Relaxed structures from a DFT study of these cases:
- Ga in place of one Al atom in the top plane of the Al/Ru-terminated RuAl(110) surface
- Ga in place of one Al atom 2.1 Å below the Al/Ru-terminated RuAl(110) surface
- Ga in place of one Al atom 4.2 Å below the Al/Ru-terminated RuAl(110) surface

They can include metastable forms, forms that only their symmetry keeps from distorting, and reference structures, such as a clean host or a free molecule. Many lattices were held, and may come from another functional. Learned potentials proposed many of the starting structures, and made any amorphous part.

A slab (35 Al, 1 Ga and 36 Ru atoms), relaxed in rev-vdW-DF2 with the first 24 atoms held:
72
Lattice="8.9748 0 0 -2.9916 8.4615 0 0 0 24.1" pbc="T T F"
Ru 4.487 0 5.5
Al 1.994 0.705 5.5
Ru -0.499 1.41 5.5
Al 5.983 2.115 5.5
Ru 3.49 2.821 5.5
Al 0.997 3.526 5.5
Ru -1.496 4.231 5.5
Al 4.986 4.936 5.5
Ru 2.493 5.641 5.5
Al 0 6.346 5.5
Ru -2.493 7.051 5.5
Al 3.989 7.756 5.5
Al 0 0 7.615
Ru 6.482 0.705 7.615
Al 3.989 1.41 7.615
Ru 1.496 2.115 7.615
Al -0.997 2.821 7.615
Ru 5.485 3.526 7.615
Al 2.992 4.231 7.615
Ru 0.499 4.936 7.615
Al -1.994 5.641 7.615
Ru 4.487 6.346 7.615
Al 1.994 7.051 7.615
Ru -0.499 7.756 7.615
Ru 4.488 -0.001 9.724
Al 1.994 0.706 9.712
Ru -0.499 1.41 9.722
Al 5.983 2.116 9.712
Ru 3.49 2.82 9.725
Al 0.998 3.525 9.712
Ru -1.495 4.231 9.722
Al 4.986 4.935 9.712
Ru 2.493 5.642 9.724
Al 0 6.346 9.712
Ru -2.493 7.051 9.723
Al 3.989 7.757 9.712
Al 0.001 0.001 11.839
Ru 6.481 0.705 11.831
Al 3.991 1.403 11.845
Ru 1.498 2.117 11.833
Al -0.997 2.82 11.839
Ru 5.483 3.523 11.833
Al 2.99 4.237 11.845
Ru 0.5 4.935 11.831
Al -1.994 5.639 11.838
Ru 4.487 6.347 11.83
Al 1.995 7.051 11.845
Ru -0.498 7.756 11.83
Al 1.996 0.704 13.931
Ru -0.496 1.412 13.942
Al 5.983 2.113 13.937
Ru 3.491 2.82 13.932
Al 0.999 3.527 13.937
Ru 7.479 4.228 13.941
Al 4.985 4.936 13.931
Al -0.006 6.343 13.928
Ru -2.492 7.051 13.94
Al 3.996 7.759 13.928
Ru 2.491 5.649 13.955
Ru 1.499 8.452 13.955
Ru 6.478 0.701 16.029
Al 3.989 1.433 16.048
Ru 1.491 2.104 16.035
Ru 5.49 3.535 16.035
Al 2.993 4.207 16.048
Ru 0.505 4.94 16.029
Al -1.986 5.65 16.049
Ru 4.479 6.336 16.029
Ru -0.488 7.765 16.029
Al 5.977 8.451 16.049
Al -0.996 2.821 16.056
Ga 1.996 7.051 16.166

A slab (35 Al, 1 Ga and 36 Ru atoms), relaxed in rev-vdW-DF2 with the first 24 atoms held:
72
Lattice="8.9748 0 0 -2.9916 8.4615 0 0 0 24.1" pbc="T T F"
Ru 4.487 0 5.5
Al 1.994 0.705 5.5
Ru -0.499 1.41 5.5
Al 5.983 2.115 5.5
Ru 3.49 2.821 5.5
Al 0.997 3.526 5.5
Ru -1.496 4.231 5.5
Al 4.986 4.936 5.5
Ru 2.493 5.641 5.5
Al 0 6.346 5.5
Ru -2.493 7.051 5.5
Al 3.989 7.756 5.5
Al 0 0 7.615
Ru 6.482 0.705 7.615
Al 3.989 1.41 7.615
Ru 1.496 2.115 7.615
Al -0.997 2.821 7.615
Ru 5.485 3.526 7.615
Al 2.992 4.231 7.615
Ru 0.499 4.936 7.615
Al -1.994 5.641 7.615
Ru 4.487 6.346 7.615
Al 1.994 7.051 7.615
Ru -0.499 7.756 7.615
Ru 4.487 0.002 9.722
Al 1.994 0.705 9.713
Ru -0.5 1.412 9.722
Al 5.984 2.114 9.714
Ru 3.49 2.821 9.724
Al 0.997 3.526 9.712
Ru -1.495 4.231 9.724
Al 4.986 4.938 9.714
Ru 2.494 5.64 9.722
Al 0.001 6.347 9.713
Ru -2.493 7.05 9.722
Al 3.989 7.757 9.713
Al 0.011 0.005 11.833
Ru 6.483 0.701 11.84
Al 3.991 1.409 11.844
Ru 1.498 2.119 11.834
Al 7.976 2.817 11.844
Ru 5.485 3.526 11.828
Al 2.993 4.235 11.844
Ru 0.497 4.933 11.834
Al 6.979 5.643 11.843
Ru 4.487 6.351 11.84
Al 1.984 7.047 11.833
Ru -0.498 7.757 11.835
Ru 4.49 0.001 13.949
Al 1.993 0.703 13.939
Ru 8.474 1.409 13.948
Al 5.978 2.134 13.939
Ru 3.484 2.818 13.944
Al 0.997 3.526 13.938
Ru -1.489 4.235 13.944
Al 4.992 4.918 13.939
Ru 2.496 5.643 13.948
Al 0.002 6.349 13.939
Ru 6.48 7.05 13.948
Ga 3.989 7.757 13.944
Ru 6.479 0.712 16.033
Ru 1.497 2.12 16.039
Ru 0.5 4.932 16.039
Ru 4.492 6.34 16.032
Ru -0.498 7.757 16.039
Al 0.006 0.003 16.074
Al 3.989 1.413 16.061
Al 7.976 2.82 16.058
Ru 5.486 3.526 16.052
Al 2.995 4.232 16.058
Al -1.993 5.64 16.06
Al 1.989 7.049 16.075

A slab (35 Al, 1 Ga and 36 Ru atoms), relaxed in rev-vdW-DF2 with the first 24 atoms held:
72
Lattice="8.9748 0 0 -2.9916 8.4615 0 0 0 24.1" pbc="T T F"
Ru 4.487 0 5.5
Al 1.994 0.705 5.5
Ru -0.499 1.41 5.5
Al 5.983 2.115 5.5
Ru 3.49 2.821 5.5
Al 0.997 3.526 5.5
Ru -1.496 4.231 5.5
Al 4.986 4.936 5.5
Ru 2.493 5.641 5.5
Al 0 6.346 5.5
Ru -2.493 7.051 5.5
Al 3.989 7.756 5.5
Al 0 0 7.615
Ru 6.482 0.705 7.615
Al 3.989 1.41 7.615
Ru 1.496 2.115 7.615
Al -0.997 2.821 7.615
Ru 5.485 3.526 7.615
Al 2.992 4.231 7.615
Ru 0.499 4.936 7.615
Al -1.994 5.641 7.615
Ru 4.487 6.346 7.615
Al 1.994 7.051 7.615
Ru -0.499 7.756 7.615
Ru 4.487 0 9.721
Al 1.996 0.707 9.715
Ru 8.475 1.407 9.724
Al 5.983 2.116 9.715
Ru 3.49 2.824 9.727
Al 0.987 3.521 9.704
Ru -1.496 4.231 9.725
Al 4.997 4.94 9.704
Ru 2.494 5.637 9.728
Al 0.001 6.346 9.715
Ru -2.491 7.054 9.724
Al 3.988 7.754 9.715
Al 0 0 11.842
Ru 6.486 0.706 11.835
Al 3.993 1.395 11.844
Ru 1.497 2.122 11.837
Al 7.975 2.821 11.842
Ru 5.479 3.529 11.837
Ga 2.992 4.231 11.844
Ru 0.504 4.932 11.837
Al -1.992 5.64 11.842
Ru 4.486 6.34 11.837
Al 1.99 7.066 11.844
Ru -0.503 7.755 11.835
Al 1.995 0.708 13.939
Ru 8.473 1.406 13.945
Al 5.982 2.115 13.938
Ru 3.49 2.822 13.948
Ru -1.496 4.23 13.944
Ru 2.493 5.637 13.948
Al 0.001 6.345 13.938
Ru -2.491 7.054 13.945
Al 3.988 7.752 13.939
Ru 4.487 -0.001 13.952
Al 0.988 3.52 13.956
Al 4.996 4.94 13.956
Ru 6.486 0.708 16.039
Ru 1.5 2.111 16.047
Ru 5.487 3.518 16.044
Ru 0.498 4.942 16.044
Ru 4.485 6.349 16.046
Ru -0.502 7.752 16.04
Al 0 -0.001 16.06
Al 3.989 1.405 16.06
Al -0.991 2.823 16.059
Al 2.993 4.23 16.063
Al 6.976 5.638 16.059
Al 1.995 7.055 16.061
